Relaxed crystal structures

MnFe2Ni (P4/mmm), relaxed in r2SCAN:
{"group": "P4/mmm", "cell": {"a": 3.546, "c": 3.907}, "sites": [["Ni", "1a", 0, 0, 0], ["Mn", "1c", 0.5, 0.5, 0], ["Fe", "2e", 0, 0.5, 0.5]]}

Fe2MnSi (P42/mmc), relaxed in r2SCAN:
{"group": "P4_2/mmc", "cell": {"a": 4.526, "c": 4.567}, "sites": [["Mn", "2e", 0, 0, 0.25], ["Si", "2c", 0, 0.5, 0], ["Fe", "4k", 0.2492, 0.5, 0.5]]}

MnFe6Si (Pm-3), relaxed in r2SCAN:
{"group": "Pm-3", "cell": {"a": 4.557}, "sites": [["Si", "1a", 0, 0, 0], ["Mn", "1b", 0.5, 0.5, 0.5], ["Fe", "6f", 0.2479, 0, 0.5]]}

Fe7Si (Pm-3), relaxed in r2SCAN:
{"group": "Pm-3", "cell": {"a": 4.553}, "sites": [["Si", "1a", 0, 0, 0], ["Fe", "1b", 0.5, 0.5, 0.5], ["Fe", "6f", 0.2509, 0, 0.5]]}

MnFe5Al2 (P-4m2), relaxed in r2SCAN:
{"group": "P-4m2", "cell": {"a": 4.637, "c": 4.653}, "sites": [["Mn", "1a", 0, 0, 0], ["Fe", "1d", 0, 0, 0.5], ["Al", "2g", 0, 0.5, 0.7538], ["Fe", "4k", 0.2498, 0.5, 0.2555]]}

MnFeCo (P21/m), relaxed in r2SCAN:
{"group": "P2_1/m", "cell": {"a": 2.573, "b": 4.055, "c": 7.046, "beta": 90.36}, "sites": [["Mn", "2e", 0.2111, 0.25, 0.0869], ["Co", "2e", 0.4802, 0.25, 0.7387], ["Fe", "2e", 0.8117, 0.25, 0.4184]]}

Fe2MnSi (Ama2), relaxed in r2SCAN:
{"group": "Ama2", "cell": {"a": 4.533, "b": 6.461, "c": 6.444}, "sites": [["Fe", "4a", 0, 0, 0], ["Fe", "4b", 0.25, 0.1233, 0.3713], ["Mn", "4b", 0.25, 0.3728, 0.1203], ["Si", "4b", 0.25, 0.2458, 0.7473]]}

Mn3Fe9Si4 (Amm2), relaxed in r2SCAN:
{"group": "Amm2", "cell": {"a": 4.524, "b": 9.135, "c": 9.091}, "sites": [["Mn", "2a", 0, 0, 0.125], ["Mn", "4e", 0.5, 0.1275, -0.0017], ["Fe", "2a", 0, 0, 0.3773], ["Fe", "2a", 0, 0, 0.6245], ["Fe", "2a", 0, 0, 0.8728], ["Fe", "4e", 0.5, 0.1226, 0.4995], ["Fe", "8f", 0.2504, 0.2502, 0.2502], ["Si", "4d", 0, 0.2481, 0.0008], ["Si", "2b", 0.5, 0, 0.2468], ["Si", "2b", 0.5, 0, 0.7505]]}

Mn2Fe7Si3 (P-1), relaxed in r2SCAN:
{"group": "P-1", "cell": {"a": 6.424, "b": 6.427, "c": 7.869, "alpha": 89.77, "beta": 90.21, "gamma": 119.69}, "sites": [["Mn", "2i", 0.2481, 0.0014, 0.2486], ["Mn", "2i", 0.6705, 0.0834, 0.4149], ["Fe", "2i", 0.9203, 0.338, 0.917], ["Fe", "2i", 0.5845, 0.663, 0.5831], ["Fe", "2i", 0.3337, 0.4208, 0.0828], ["Fe", "2i", -0.0052, 0.7446, 0.7516], ["Fe", "2i", 0.4151, 0.0823, 0.9172], ["Fe", "2i", 0.0836, 0.4165, 0.583], ["Fe", "2i", 0.749, 0.7472, 0.2484], ["Si", "1a", 0, 0, 0], ["Si", "1b", 0, 0, 0.5], ["Si", "2i", 0.6646, 0.3287, 0.6655], ["Si", "2i", 0.6642, 0.3303, 0.1679]]}

Mn2Fe7Si3 (P-3m1), relaxed in r2SCAN:
{"group": "P-3m1", "cell": {"a": 3.962, "c": 9.763}, "sites": [["Si", "1a", 0, 0, 0], ["Si", "2d", "1/3", "2/3", 0.3218], ["Mn", "2d", "1/3", "2/3", 0.8292], ["Fe", "1b", 0, 0, 0.5], ["Fe", "2d", "1/3", "2/3", 0.0738], ["Fe", "2d", "1/3", "2/3", 0.5749], ["Fe", "2c", 0, 0, 0.2504]]}

Mn2Fe7Si3 (Cmcm), relaxed in r2SCAN:
{"group": "Cmcm", "cell": {"a": 14.908, "b": 9.025, "c": 4.182}, "sites": [["Si", "4c", 0, 0.3333, 0.25], ["Si", "8g", 0.3337, 0.3319, 0.25], ["Mn", "8g", 0.3328, 0.8185, 0.25], ["Fe", "4c", 0, 0.818, 0.25], ["Fe", "8g", 0.0797, 0.0733, 0.25], ["Fe", "8g", 0.2525, 0.073, 0.25], ["Fe", "8g", 0.414, 0.0749, 0.25]]}

Mn2Fe7Si3 (P21/m), relaxed in r2SCAN:
{"group": "P2_1/m", "cell": {"a": 8.501, "b": 4.157, "c": 8.948, "beta": 117.26}, "sites": [["Mn", "2e", 0.0284, 0.25, 0.3453], ["Mn", "2e", 0.363, 0.25, 0.0098], ["Fe", "2e", 0.0317, 0.25, 0.8352], ["Fe", "2e", 0.194, 0.25, 0.6652], ["Fe", "2e", 0.3708, 0.25, 0.5008], ["Fe", "2e", 0.5267, 0.25, 0.3274], ["Fe", "2e", 0.6995, 0.25, 0.1674], ["Fe", "2e", 0.7005, 0.25, 0.6776], ["Fe", "2e", 0.8584, 0.25, 0.9961], ["Si", "2e", 0.1837, 0.25, 0.1685], ["Si", "2e", 0.5157, 0.25, 0.8318], ["Si", "2e", 0.844, 0.25, 0.4986]]}

Mn2Fe7Si3 (P3m1), relaxed in r2SCAN:
{"group": "P3m1", "cell": {"a": 3.996, "c": 9.762}, "sites": [["Mn", "1a", 0, 0, 0], ["Mn", "1a", 0, 0, 0.2521], ["Fe", "1a", 0, 0, 0.5028], ["Fe", "1b", "1/3", "2/3", 0.153], ["Fe", "1b", "1/3", "2/3", 0.6595], ["Fe", "1b", "1/3", "2/3", 0.9013], ["Fe", "1c", "2/3", "1/3", 0.3374], ["Fe", "1c", "2/3", "1/3", 0.5839], ["Fe", "1c", "2/3", "1/3", 0.8377], ["Si", "1a", 0, 0, 0.7452], ["Si", "1b", "1/3", "2/3", 0.4042], ["Si", "1c", "2/3", "1/3", 0.0981]]}
